Relaxed point defects in CaBiMgTaO6 (Pc)

Each is one defect in a periodic cell, named by the atoms that it adds and removes. Nearby atoms may have rearranged, and its site needn't be the most stable one. Unless it was free, the lattice is the bulk crystal's, which may come from another functional.

One interstitial Ta atom (Bi8Ca8Mg8O48Ta9, charge +5), loosely relaxed in r2SCAN:
81
Lattice="-10.9417 0 -0.0144 -5.4542 5.685 7.849 5.4542 5.685 -7.849" pbc="T T T"
O -3.885 5.494 -6.373
O 1.659 5.301 -6.175
Ta -2.845 7.021 -5.978
Ta 2.74 6.99 -5.885
O -1.194 5.912 -5.527
O -6.693 5.97 -5.523
O -3.202 7.015 -4.08
Ca -2.68 4.568 -3.972
O 2.008 6.883 -4.006
Bi -0.171 7.298 -4.04
O 0.38 4.092 -3.851
O -5.018 4.22 -3.931
Ca 2.652 4.493 -3.937
Bi -5.472 7.455 -3.912
O -1.146 5.938 -2.439
O -6.617 5.987 -2.382
O -7.174 8.791 -2.377
O -1.753 3.16 -2.243
Ta -5.464 4.507 -2.157
O -1.665 8.87 -2.227
Ta -5.544 9.851 -2.056
Ta -0.186 4.277 -2.016
Mg -8.341 7.131 -2.004
Mg -2.761 7.098 -1.984
Mg -8.24 1.414 -1.92
O -7.033 3.267 -1.869
O -4.525 8.124 -1.879
O -3.837 5.353 -1.645
O -9.532 5.508 -1.581
O -9.894 2.757 -1.484
O -9.872 8.425 -1.443
O -4.693 2.682 -1.217
Ca -0.076 1.144 -0.085
Ca -5.549 7.113 -0.065
Bi -8.374 9.611 -0.134
Bi -2.668 9.586 -0.067
O -5.91 9.779 -0.096
Ca -4.998 0.464 0.01
O -7.404 1.43 -0.001
O -2.46 1.458 0.038
Bi -8.769 4.224 -0.028
O -0.585 4.504 -0.019
Ca -10.964 6.9 0.028
O -0.59 10.165 -0.013
Bi -2.801 3.993 0.077
O -5.908 4.776 0.097
O -7.842 7.211 0.083
O -2.368 7.247 0.062
Ta -6.152 2.924 0.164
O -4.685 2.416 1.385
O -9.78 2.559 1.431
O -9.45 5.493 1.583
O -3.676 5.349 1.722
O -9.88 8.272 1.656
O -4.503 8.046 1.789
Mg -11.014 9.95 1.933
O -7.076 3.106 1.996
Mg -11.088 4.289 1.97
Ta -2.806 7.126 2
Ta -8.295 7.163 1.979
Mg -5.532 9.827 2.003
Mg -5.442 4.609 2.196
O -1.845 3.048 2.257
O -1.762 8.769 2.317
O -12.076 6.022 2.408
O -7.195 8.69 2.447
O -6.754 5.999 2.53
O -10.525 4.006 3.868
Ca -8.22 4.547 3.924
Ca -13.632 4.586 3.905
O -8.937 6.862 3.923
Bi -11.092 7.296 3.9
Bi -5.533 7.382 3.907
O -4.976 4.102 4.004
O -3.236 6.984 3.969
O -11.986 5.846 5.469
O -6.536 5.957 5.541
Ta -5.503 4.302 5.84
Mg -8.241 7.051 5.865
O -9.324 5.225 6.141
O -14.848 5.438 6.326

One interstitial Ta atom (Bi8Ca8Mg8O48Ta9, charge +4, atomic moments summing to 0.8 μB), loosely relaxed in r2SCAN:
81
Lattice="-10.9417 0 -0.0144 -5.4542 5.685 7.849 5.4542 5.685 -7.849" pbc="T T T"
O -3.9 5.475 -6.377
O 1.67 5.312 -6.168
Ta -2.86 7.007 -5.96
Ta 2.729 7.031 -5.881
O -1.211 5.898 -5.513
O -6.691 5.997 -5.54
O -3.23 6.99 -4.065
Bi -0.159 7.322 -4.085
Ca -2.684 4.555 -3.951
O 2.035 6.912 -4.003
O 0.395 4.08 -3.857
O -5.038 4.219 -3.932
Ca 2.663 4.523 -3.915
Bi -5.48 7.44 -3.909
O -1.147 5.933 -2.449
O -6.61 5.982 -2.362
O -7.18 8.803 -2.354
O -1.729 3.153 -2.258
O -1.67 8.865 -2.251
Ta -5.446 4.493 -2.134
Ta -0.167 4.298 -2.015
Mg -8.338 7.129 -1.998
Mg -2.752 7.102 -1.989
Ta -5.54 9.852 -2.032
Mg -8.272 1.416 -1.926
O -7.075 3.271 -1.889
O -4.53 8.123 -1.854
O -3.796 5.346 -1.706
O -9.514 5.502 -1.647
O 1.027 2.725 -1.48
O -9.88 8.427 -1.436
O -4.707 2.659 -1.314
Ca -0.094 1.144 -0.08
Bi -8.39 9.618 -0.125
O -5.899 9.816 -0.084
Ca -4.946 0.513 0.003
O -7.456 1.373 -0.005
O -2.473 1.477 0.033
Bi -8.78 4.194 -0.006
O -0.621 4.524 -0.02
Ca -10.956 6.889 0.029
Ca -5.553 7.08 -0.047
Bi -2.682 9.584 -0.034
O -0.606 10.165 -0.017
Ta -6.224 2.87 0.119
Bi -2.836 4.019 0.061
O -5.755 4.74 0.065
O -7.841 7.195 0.081
O -2.355 7.248 0.063
O -4.679 2.424 1.458
O -9.806 2.533 1.461
O -9.854 8.292 1.625
O -3.658 5.357 1.742
O -9.428 5.503 1.668
O -4.489 8.057 1.77
Mg -11.018 9.954 1.936
O -7.103 3.062 2.029
Mg -11.088 4.299 1.973
Ta -2.795 7.13 2.01
Ta -8.293 7.15 1.976
Mg -5.529 9.838 2.003
Mg -5.429 4.559 2.158
O -1.837 3.07 2.259
O -1.77 8.791 2.305
O -12.063 6.04 2.412
O -6.735 5.985 2.5
O -7.175 8.679 2.461
O -10.53 3.998 3.881
Ca -13.629 4.593 3.915
Ca -8.228 4.566 3.917
O -8.92 6.9 3.937
Bi -11.081 7.306 3.939
Bi -5.549 7.393 3.903
O -4.978 4.111 4
O -3.228 6.992 3.965
O -11.99 5.849 5.46
O -6.547 5.955 5.533
Ta -5.521 4.297 5.834
Mg -8.242 7.077 5.863
O -9.319 5.228 6.131
O -14.859 5.429 6.321

One interstitial Bi atom (Bi9Ca8Mg8O48Ta8, charge +5), loosely relaxed in r2SCAN:
81
Lattice="-10.9417 0 -0.0144 -5.4542 5.685 7.849 5.4542 5.685 -7.849" pbc="T T T"
O -3.83 5.493 -6.463
O 1.681 5.389 -6.224
Mg -5.48 4.499 -6.064
Ta 2.64 7.059 -5.919
O -1.181 5.917 -5.558
O -6.574 6.129 -5.616
O -3.319 6.843 -4.054
Bi -0.101 7.335 -4.137
O 2.245 7.007 -3.972
O 0.424 4.122 -3.904
O -5.045 4.517 -3.948
Ca -2.657 4.546 -3.94
Ca 2.599 4.703 -3.861
Bi -5.513 7.024 -3.87
O -7.16 3.27 -2.412
O -1.178 5.877 -2.405
O -1.588 3.065 -2.329
O -6.611 5.93 -2.251
O -7.213 8.804 -2.18
O -1.664 8.84 -2.208
Ta -0.086 4.327 -2.056
Ta -0.031 9.906 -1.991
Mg -8.305 7.087 -1.933
Mg -2.728 7.078 -1.945
O -4.536 2.66 -1.759
Ta -5.44 4.379 -1.734
Ta -5.557 9.629 -1.745
O -9.808 2.702 -1.553
O -9.441 5.422 -1.628
O -3.92 5.465 -1.542
O -4.458 8.135 -1.507
O -9.886 8.382 -1.411
Ca -5.366 1.112 -0.097
Ca -0.042 1.19 -0.145
Bi -8.451 3.85 -0.139
O -0.556 4.44 -0.066
Bi -8.413 9.698 -0.104
O -0.601 10.226 -0.062
O -2.44 1.541 -0.027
O -7.613 1.646 -0.044
O -6.021 4.42 0.039
Bi -2.691 9.594 -0.004
O -5.964 10.099 0.014
Bi -2.685 3.895 0.055
Ca -10.866 6.787 0.068
Ca -5.524 6.774 0.139
O -7.866 7.109 0.086
O -2.17 7.359 0.12
O -9.746 2.538 1.385
O -3.819 5.413 1.568
O -4.371 8.153 1.633
O -4.499 2.411 1.679
O -9.85 8.305 1.717
Mg -11.029 3.966 1.787
Ta -8.204 1.389 1.851
O -9.435 5.438 1.914
Ta -8.199 7.165 1.938
Mg -5.496 4.206 1.962
Ta -2.867 7.011 1.951
Mg -5.465 9.921 1.98
O -1.876 3.158 2.091
O -12.064 5.926 2.347
O -1.791 8.965 2.315
O -7.104 2.941 2.419
O -6.628 5.977 2.367
O -7.113 8.663 2.439
Bi -11.407 8.331 3.78
O -10.579 3.756 3.889
Ca -13.666 4.421 3.918
Ca -7.831 4.466 3.893
Bi -10.482 5.793 3.853
O -8.708 6.933 3.933
O -3.179 6.919 3.877
Bi -5.571 7.357 3.942
O -5.057 4.079 3.969
O -12.021 5.73 5.353
O -6.523 5.922 5.477
Mg -13.677 7.058 5.843
O -9.478 5.283 5.898
Mg -8.232 7.104 5.861
O -14.811 5.38 6.253

One interstitial Bi atom (Bi9Ca8Mg8O48Ta8, charge +3), loosely relaxed in r2SCAN:
81
Lattice="-10.9417 0 -0.0144 -5.4542 5.685 7.849 5.4542 5.685 -7.849" pbc="T T T"
O -3.891 5.341 -6.202
O 1.764 5.36 -6.038
Ta -3.001 6.994 -5.886
Ta 2.831 7.079 -5.766
O -1.264 5.98 -5.574
O -6.584 5.997 -5.427
Bi -0.099 7.327 -4.167
Ca -2.733 4.541 -4.007
O -5.034 4.137 -3.89
O 0.375 4.2 -3.9
Ca 2.683 4.528 -3.93
O -3.369 6.897 -3.946
O 2.158 6.956 -3.911
Bi -5.526 7.488 -3.895
O -1.179 5.968 -2.406
O -1.75 3.215 -2.293
O -6.602 5.952 -2.326
O -7.192 8.921 -2.227
O -1.718 8.884 -2.21
O -7.065 3.13 -2.142
Ta -0.187 4.337 -2.065
Ta -5.494 4.415 -2.101
Mg -8.29 7.149 -1.955
Mg -2.808 7.082 -1.983
O -4.528 8.238 -1.675
O 0.971 2.746 -1.624
O -9.48 5.51 -1.59
O -3.926 5.401 -1.518
O -9.878 8.418 -1.454
O -4.418 2.702 -1.427
Bi -8.284 9.706 -0.18
Ca 0.024 1.15 -0.105
Bi -2.634 9.488 -0.11
O -5.877 10.14 -0.057
Ca -4.441 0.554 -0.007
O -8.269 1.444 0.007
Bi -2.839 3.961 -0.014
Bi -8.788 4.195 -0.042
O -6.089 4.516 0.019
O -0.502 4.478 -0.034
Ca -10.938 6.871 -0.008
Ca -5.479 6.858 -0.009
O -2.302 7.273 0.043
O -0.569 10.159 -0.03
O -2.319 1.5 0.092
Bi -6.272 2.414 0.061
O -7.78 7.263 0.051
O -4.437 2.424 1.641
O -3.812 5.411 1.562
O -9.404 5.489 1.579
O -9.906 8.206 1.647
O -9.996 2.511 1.737
O -4.466 8.125 1.696
Ta -8.277 7.194 1.934
Mg -11.087 4.302 2.002
Ta -2.824 7.101 1.986
Mg -11.013 9.925 1.957
Mg -5.511 9.932 1.955
Mg -5.506 4.433 2.06
O -7.171 2.974 2.172
O -1.759 8.732 2.341
O -1.771 3.105 2.385
O -12.145 5.993 2.401
O -6.692 5.995 2.419
O -7.183 8.732 2.382
Bi -5.578 7.401 3.841
O -10.534 4.121 3.939
Ca -13.667 4.575 3.945
Ca -8.216 4.579 3.887
O -8.827 6.914 3.873
O -3.344 6.902 3.898
Bi -11.057 7.303 3.902
O -5.048 4.052 3.956
O -12.011 5.949 5.501
O -6.477 5.979 5.49
Ta -5.503 4.262 5.822
Mg -13.817 7.118 5.827
Mg -8.162 7.127 5.785
Ta -10.96 4.265 5.857
O -9.225 5.269 6.034
O -14.836 5.368 6.192

One interstitial Bi atom (Bi9Ca8Mg8O48Ta8, charge +4, atomic moments summing to 0.9 μB), loosely relaxed in r2SCAN:
81
Lattice="-10.9417 0 -0.0144 -5.4542 5.685 7.849 5.4542 5.685 -7.849" pbc="T T T"
O -3.832 5.467 -6.431
O 1.668 5.414 -6.23
Mg -5.482 4.467 -6.031
O -6.595 6.115 -5.608
O -1.189 5.915 -5.531
Bi -0.14 7.331 -4.103
Ca -2.699 4.517 -3.953
O -3.335 6.822 -4.038
O 2.232 7.026 -3.967
O 0.431 4.106 -3.899
O -5.105 4.434 -3.938
Ca 2.588 4.757 -3.861
Bi -5.521 7.079 -3.879
O -1.156 5.887 -2.412
O -1.634 3.116 -2.278
O -7.249 3.304 -2.334
O -6.589 5.946 -2.262
O -1.63 8.807 -2.267
O -7.196 8.804 -2.204
Ta -0.083 4.305 -2.054
Mg -2.734 7.083 -1.953
Ta -0.033 9.893 -1.986
Mg -8.292 7.101 -1.93
O -4.546 2.63 -1.765
Ta -5.428 4.355 -1.784
Ta -5.55 9.661 -1.755
O -9.428 5.421 -1.63
O -3.905 5.436 -1.56
O -9.845 2.694 -1.528
O -4.466 8.141 -1.528
O -9.875 8.374 -1.408
Bi -8.433 3.89 -0.154
Ca -5.378 1.099 -0.102
Ca -0.032 1.161 -0.115
O -0.54 4.452 -0.058
Bi -8.392 9.694 -0.095
O -0.601 10.197 -0.052
O -7.636 1.616 -0.023
O -2.399 1.556 -0.015
Bi -2.659 3.882 0.02
O -6.028 4.403 0
O -5.97 10.089 0.021
Ca -10.877 6.785 0.074
Ca -5.528 6.765 0.101
O -7.824 7.139 0.065
O -2.197 7.338 0.085
Bi -2.721 9.624 0.065
O -9.764 2.522 1.427
O -3.844 5.395 1.542
O -4.488 2.424 1.65
O -4.386 8.146 1.609
O -9.843 8.269 1.723
Mg -11.002 4.014 1.813
O -9.385 5.44 1.825
Ta -8.218 1.387 1.855
Ta -2.816 1.413 1.941
Mg -5.491 4.193 1.937
Ta -2.873 6.968 1.897
Ta -8.202 7.154 1.919
Mg -5.477 9.915 1.984
O -1.852 3.168 2.119
O -1.86 9.016 2.241
O -12.097 5.963 2.302
O -6.576 5.964 2.308
O -7.102 2.933 2.421
O -7.105 8.675 2.41
Bi -11.634 8.281 3.799
O -10.518 3.795 3.912
Ca -13.643 4.46 3.943
Ca -7.811 4.476 3.878
Bi -10.409 5.87 3.895
O -8.485 6.892 3.927
O -3.176 6.95 3.863
Bi -5.587 7.322 3.887
O -5.04 4.102 3.968
O -12.042 5.736 5.413
O -6.486 5.923 5.51
Mg -13.71 7.044 5.875
Mg -8.206 7.089 5.877
O -9.455 5.31 5.997
O -14.809 5.37 6.266

One interstitial Bi atom (Bi9Ca8Mg8O48Ta8, charge +2, atomic moments summing to 0.9 μB), loosely relaxed in r2SCAN:
81
Lattice="-10.9417 0 -0.0144 -5.4542 5.685 7.849 5.4542 5.685 -7.849" pbc="T T T"
O -3.878 5.316 -6.179
O 1.748 5.344 -6.098
Ta -2.967 6.967 -5.889
Ta 2.795 7.078 -5.791
O -1.251 5.966 -5.576
O -6.598 5.988 -5.467
Bi -0.089 7.357 -4.183
Ca -2.722 4.548 -3.991
O -3.349 6.933 -3.956
Bi -5.528 7.494 -3.98
O -5.008 4.149 -3.934
O 0.372 4.186 -3.899
Ca 2.679 4.52 -3.913
O 2.149 6.902 -3.917
O -1.151 5.985 -2.433
O -1.74 3.191 -2.325
O -6.597 5.942 -2.304
O -7.036 3.152 -2.235
O -7.206 8.907 -2.223
O -1.719 8.894 -2.234
Ta -0.208 4.346 -2.061
Ta -5.431 4.457 -2.135
Mg -8.298 7.11 -1.955
Mg -2.776 7.119 -1.999
Ta -5.509 9.906 -1.979
O 0.914 2.692 -1.664
O -3.77 5.373 -1.714
O -4.458 2.635 -1.563
O -9.487 5.467 -1.575
O -4.503 8.247 -1.646
O -9.895 8.39 -1.462
Bi -8.314 9.659 -0.161
Ca -0.003 1.13 -0.093
Bi -2.669 9.529 -0.056
Ca -4.599 0.625 -0.005
O -8.357 1.429 0.009
Bi -6.404 2.597 0.003
Bi -2.934 4.014 -0.03
Bi -8.91 4.077 0.019
O -0.653 4.504 -0.04
O -5.601 4.603 -0.009
Ca -10.94 6.862 0.004
Ca -5.504 6.927 0.002
O -7.78 7.264 0.047
O -5.9 10.09 -0.042
O -0.576 10.165 -0.028
O -2.372 1.495 0.08
O -2.301 7.266 0.052
O -9.417 5.498 1.632
O -9.865 8.227 1.594
O -4.448 2.411 1.681
O -3.692 5.391 1.683
O -4.447 8.128 1.699
O -10.052 2.455 1.787
Ta -8.283 7.168 1.944
Mg -11.127 4.328 2.009
Ta -2.778 7.124 2.002
Mg -11.003 9.91 1.952
Mg -5.51 9.915 1.965
Mg -5.433 4.456 2.064
O -7.185 2.981 2.22
O -1.746 8.77 2.339
O -1.767 3.076 2.422
O -12.107 6.034 2.447
O -6.674 5.989 2.379
O -7.174 8.716 2.389
O -10.541 4.111 3.947
Ca -8.217 4.572 3.882
O -8.802 6.905 3.883
O -3.326 6.945 3.915
Bi -5.581 7.416 3.873
O -5.03 4.063 3.964
Ca -13.657 4.597 3.955
Bi -11.029 7.324 4.012
O -12.006 5.948 5.541
O -6.497 5.967 5.498
Ta -5.515 4.252 5.832
Mg -13.837 7.101 5.833
Mg -8.181 7.122 5.809
O -9.257 5.276 6.09
O -14.842 5.351 6.186

O in place of one Ca atom (Bi8Ca7Mg8O49Ta8, charge -2), loosely relaxed in r2SCAN:
80
Lattice="-10.9417 0 -0.0144 -5.4542 5.685 7.849 5.4542 5.685 -7.849" pbc="T T T"
O 1.571 5.439 -6.203
O -3.671 5.334 -6.081
Mg -0.147 4.304 -5.844
Mg -5.482 4.355 -5.829
O -1.169 6.036 -5.482
O -6.703 5.928 -5.382
O -3.364 6.921 -3.955
O 2.161 6.914 -3.952
Bi -5.573 7.382 -3.99
Bi -0.135 7.418 -4.008
O -4.993 4.13 -3.854
O 0.386 4.139 -3.872
Ca -2.689 4.641 -3.927
Ca 2.696 4.593 -3.932
O -1.595 8.778 -2.547
O -1.095 5.966 -2.375
O -7.155 3.22 -2.308
O -6.524 5.996 -2.344
O -7.135 8.886 -2.346
O -1.713 3.209 -2.234
Mg -8.313 1.448 -1.988
Ta -5.535 4.271 -1.979
Ta -0.051 4.266 -1.96
Mg -8.26 7.151 -1.986
Mg -2.773 7.155 -1.995
Mg -2.784 1.41 -1.938
O 1.071 2.74 -1.619
O -4.452 8.39 -1.557
O -4.485 2.669 -1.52
O -9.386 5.445 -1.535
O -3.91 5.405 -1.537
O -9.845 8.394 -1.549
Bi -8.414 9.826 -0.168
Bi -8.358 4.008 -0.055
Bi -2.803 3.988 -0.073
Ca -0.015 6.935 -0.084
O -0.88 9.401 -0.147
O -6.01 10.181 -0.062
O -7.766 1.472 0.011
O -6.1 4.513 -0.041
O -0.603 4.572 -0.033
Ca -5.438 6.816 -0.05
O -7.724 7.326 0.046
O -2.34 7.267 0.032
Bi -3.212 9.711 0.012
O -10.866 10.526 0.006
Ca -5.429 1.158 0.058
O -2.45 1.523 0.056
O -9.25 5.44 1.533
O -3.819 5.447 1.552
O -4.418 8.25 1.577
O -4.4 2.53 1.685
O -9.841 2.579 1.686
O -9.906 8.181 1.671
Ta -8.327 1.425 1.876
Ta -2.73 1.444 1.928
Mg -10.989 4.282 1.922
Mg -5.515 4.274 1.947
Ta -2.77 7.127 1.919
Ta -8.237 7.157 1.907
O -7.163 3.028 2.306
O -12.116 6.008 2.346
O -1.705 3.063 2.36
O -6.62 6.012 2.357
O -1.715 8.721 2.437
O -7.17 8.717 2.454
Ca -8.159 4.544 3.832
O -3.375 6.949 3.838
Bi -11.005 7.421 3.815
O -10.47 4.182 3.938
O -5.027 4.172 3.95
Ca -2.769 4.595 3.9
O -8.787 6.896 3.871
Bi -5.592 7.377 3.912
O -6.643 5.866 5.438
O -12.042 5.984 5.422
Ta -11.04 4.342 5.783
Ta -5.538 4.315 5.835
O -14.68 5.32 5.97
O -9.425 5.45 6.263

O in place of one Ca atom (Bi8Ca7Mg8O49Ta8, charge -4), loosely relaxed in r2SCAN:
80
Lattice="-10.9417 0 -0.0144 -5.4542 5.685 7.849 5.4542 5.685 -7.849" pbc="T T T"
Mg -5.552 4.457 -6.163
O 1.64 5.43 -6.224
Mg -0.072 4.313 -5.87
O -3.683 5.368 -5.866
Ta -2.83 7.146 -5.829
O -1.109 6.085 -5.544
O -6.734 5.907 -5.376
O -5.042 4.067 -3.852
O 0.417 4.196 -3.863
Ca -8.205 4.616 -3.939
Ca -2.728 4.633 -3.881
O -3.281 7.015 -3.929
O 2.162 6.964 -3.924
Bi -5.651 7.438 -3.877
Bi -0.022 7.56 -3.892
O -7.049 8.808 -2.501
O -6.563 5.958 -2.351
O -7.172 3.17 -2.312
O -1.122 5.967 -2.294
O -1.772 8.919 -2.293
O -1.705 3.221 -2.238
Mg -2.784 1.424 -1.958
Ta -5.563 4.214 -1.96
Ta -0.047 4.295 -1.978
Mg -2.797 7.123 -1.999
Mg -8.277 7.208 -1.931
O 0.961 8.333 -1.662
Ta -0.077 10.079 -1.708
O 1.083 2.766 -1.606
O -3.916 5.354 -1.609
O -4.519 8.274 -1.639
O -4.505 2.624 -1.512
O -9.396 5.463 -1.5
Bi -3.054 9.534 -0.19
Bi -2.784 4.015 -0.051
Ca -5.425 6.792 -0.056
Ca -0.141 7.004 -0.101
O -5.856 10.188 -0.109
Bi -8.401 10.365 -0.056
O -10.444 11.08 -0.113
O -7.814 1.195 0.007
O -2.463 1.577 0.031
Bi -8.432 4.034 0.01
O -6.075 4.496 -0.04
O -0.596 4.553 -0.013
O -2.512 7.13 0.041
O -7.699 7.304 0.024
O -0.912 9.309 -0.001
Ca -5.416 1.128 0.126
O -9.252 5.467 1.518
O -9.747 2.635 1.572
O -3.837 5.357 1.621
O -4.391 2.52 1.75
O -9.946 8.161 1.68
O -4.488 8.159 1.656
Ta -8.218 7.235 1.846
Ta -2.724 1.374 1.895
Mg -10.977 4.283 1.946
Mg -5.54 4.277 1.963
Ta -2.835 7.095 1.975
O -7.172 3.085 2.247
O -12.151 5.983 2.322
O -6.628 6.04 2.337
O -1.654 3.01 2.353
O -7.18 8.777 2.424
O -1.78 8.66 2.479
Bi -10.964 7.484 3.71
Ca -2.869 4.467 3.818
O -8.738 6.97 3.845
O -10.408 4.145 3.915
Ca -8.089 4.619 3.917
O -3.431 6.895 3.859
Bi -5.639 7.347 3.906
O -5.178 4.111 3.983
O -6.605 5.917 5.438
O -12.028 5.963 5.439
Ta -11.025 4.38 5.78
O -14.604 5.218 5.778
Mg -13.786 7.118 5.813
O -9.319 5.384 6.127

O in place of one Ca atom (Bi8Ca7Mg8O49Ta8, charge -3, atomic moments summing to 0.9 μB), loosely relaxed in r2SCAN:
80
Lattice="-10.9417 0 -0.0144 -5.4542 5.685 7.849 5.4542 5.685 -7.849" pbc="T T T"
O 1.619 5.432 -6.249
Mg -5.546 4.366 -5.973
Mg -0.09 4.314 -5.855
O -3.701 5.345 -5.911
Ta -2.857 7.141 -5.843
O -1.123 6.076 -5.525
O -6.737 5.906 -5.367
O -5.04 4.082 -3.856
O 0.41 4.2 -3.865
Ca -8.217 4.602 -3.924
Ca -2.717 4.642 -3.89
O 2.142 6.929 -3.936
O -3.296 6.997 -3.936
Bi -5.675 7.403 -3.927
Bi -0.039 7.495 -3.928
O -7.057 8.808 -2.485
O -6.561 5.964 -2.359
O -7.159 3.168 -2.293
O -1.101 5.979 -2.315
O -1.718 8.899 -2.344
O -1.715 3.229 -2.233
Mg -2.778 1.42 -1.955
Ta -5.557 4.229 -1.964
Ta -0.046 4.282 -1.976
Mg -2.779 7.152 -1.988
Mg -8.276 7.197 -1.943
Ta -0.09 10.03 -1.821
O 0.983 8.342 -1.657
O 1.073 2.751 -1.624
O -3.913 5.381 -1.588
O -4.486 8.328 -1.58
O -4.489 2.647 -1.503
O -9.387 5.452 -1.498
Bi -2.791 4.018 -0.082
Ca -0.068 6.965 -0.094
Bi -3.113 9.618 -0.108
O -5.931 10.188 -0.092
Bi -8.367 10.292 -0.055
O -10.589 11.001 -0.14
O -7.855 1.151 0.012
O -2.427 1.563 0.034
Bi -8.411 4.043 0.006
O -6.091 4.513 -0.044
O -0.594 4.558 -0.019
Ca -5.443 6.808 -0.044
O -2.403 7.198 0.042
O -7.722 7.315 0.028
O -0.865 9.428 0.003
Ca -5.445 1.135 0.099
O -9.246 5.457 1.515
O -9.782 2.615 1.602
O -3.829 5.401 1.583
O -4.432 8.214 1.604
O -4.386 2.52 1.715
O -9.948 8.153 1.699
Ta -2.728 1.394 1.887
Mg -10.983 4.277 1.941
Ta -2.801 7.108 1.949
Ta -8.218 7.23 1.862
Mg -5.524 4.277 1.951
O -7.179 3.072 2.216
O -12.135 5.981 2.341
O -6.617 6.044 2.328
O -1.659 3.003 2.387
O -7.182 8.777 2.418
O -1.738 8.675 2.484
Ca -2.842 4.514 3.849
O -3.413 6.911 3.842
Bi -10.971 7.436 3.751
O -10.41 4.167 3.923
Ca -8.099 4.606 3.882
O -8.746 6.944 3.851
Bi -5.623 7.333 3.92
O -5.139 4.118 3.962
O -12.045 5.949 5.438
O -6.617 5.911 5.396
Ta -11.023 4.356 5.768
O -14.643 5.273 5.832
Mg -13.782 7.127 5.818
O -9.358 5.413 6.187

O in place of one Mg atom (Bi8Ca8Mg7O49Ta8, charge +2), loosely relaxed in r2SCAN:
80
Lattice="-10.9417 0 -0.0144 -5.4542 5.685 7.849 5.4542 5.685 -7.849" pbc="T T T"
O -3.999 5.497 -6.311
O 1.666 5.391 -6.23
Mg -0.112 4.264 -5.89
Ta -2.985 7.027 -5.935
O -1.229 6.034 -5.455
O -6.818 5.949 -5.232
Bi -0.382 7.561 -4.057
Ca 2.726 4.401 -3.997
O -3.401 6.881 -3.98
O -5.029 4.026 -3.876
O 0.426 4.07 -3.916
Ca -2.774 4.539 -3.946
O 1.706 6.679 -3.711
Bi -5.627 7.405 -3.694
O -0.998 6.039 -2.497
O -1.609 8.753 -2.514
O -8.782 6.646 -2.425
O -7.145 3.22 -2.258
O -1.695 3.204 -2.275
O -7.185 9.055 -2.284
O -6.262 5.942 -2.229
Ta -0.129 4.223 -2.072
Mg -2.802 1.426 -1.966
Mg -8.226 1.461 -2.003
Ta -5.488 4.183 -1.987
Mg -2.797 7.12 -1.982
O -9.272 5.475 -1.741
O -4.523 8.287 -1.712
O -9.861 2.793 -1.567
O -3.76 5.324 -1.6
O -4.371 2.65 -1.415
O 0.874 8.509 -1.295
Bi -8.237 9.412 -0.382
Ca -10.844 1.201 -0.138
Bi -2.827 4.12 -0.062
O -0.549 4.559 -0.129
Ca -5.489 6.798 -0.093
O -0.754 10.318 -0.05
Ca -5.506 1.133 0.042
Bi -8.21 3.955 -0.01
O -5.996 4.392 0.011
Ca -10.903 6.83 -0.011
O -2.308 7.177 -0.004
O -5.933 10.122 -0.03
O -2.208 1.54 0.083
O -7.782 1.657 0.059
O -7.707 7.328 0.129
Bi -2.903 9.731 0.07
O -9.831 2.615 1.54
O -9.259 5.431 1.561
O -3.819 5.385 1.592
O -4.476 8.103 1.668
O -9.912 8.163 1.692
Ta -2.692 1.42 1.868
O -4.479 2.31 1.894
Ta -2.766 7.087 1.884
Mg -11.024 9.948 1.932
Mg -10.973 4.272 1.952
Mg -5.494 4.277 1.976
Ta -8.278 7.125 1.959
O -1.756 8.755 2.227
O -12.101 5.961 2.275
O -1.765 3.009 2.444
O -6.662 5.938 2.377
O -7.154 3.012 2.452
O -7.146 8.669 2.521
Bi -5.524 7.356 3.709
O -3.201 6.953 3.849
Bi -11.015 7.32 3.806
Ca -8.206 4.602 3.889
Ca -2.706 4.605 3.884
O -8.845 6.894 3.923
O -4.982 3.973 3.975
O -10.512 4.253 3.97
O -6.639 5.937 5.422
O -11.951 6.051 5.583
Ta -10.924 4.382 5.871
Ta -5.552 4.362 5.887
O -14.936 5.495 6.137
O -9.298 5.412 6.339
